Relaxed surfaces of BaGe2Ti10Tc8 (P4/mmm)

Miller indices refer to the conventional cell with roughly a = 4.4 Å, c = 18.5 Å. A slab's termination, or an adsorbate's site, needn't be the most stable one. Unless it was free, the lattice is the bulk crystal's, which may come from another functional.

A (001) slab with Ba beyond the crystal's formula (Ba2Ge2Tc8Ti10), relaxed in r2SCAN:
22
Lattice="4.4005 0 0 0 4.4005 0 0 0 34.429" pbc="T T F"
Ba 0 0 8.227
Ge 2.2 2.2 9.618
Ti 2.2 0 11.179
Ti 0 2.2 11.179
Tc 0 0 12.535
Tc 2.2 2.2 12.547
Ti 2.2 0 14.157
Ti 0 2.2 14.157
Tc 0 0 15.663
Tc 2.2 2.2 15.658
Ti 2.2 0 17.215
Ti 0 2.2 17.215
Tc 0 0 18.766
Tc 2.2 2.2 18.771
Ti 2.2 0 20.272
Ti 0 2.2 20.272
Tc 0 0 21.894
Tc 2.2 2.2 21.882
Ti 2.2 0 23.25
Ti 0 2.2 23.25
Ge 2.2 2.2 24.811
Ba 0 0 26.202
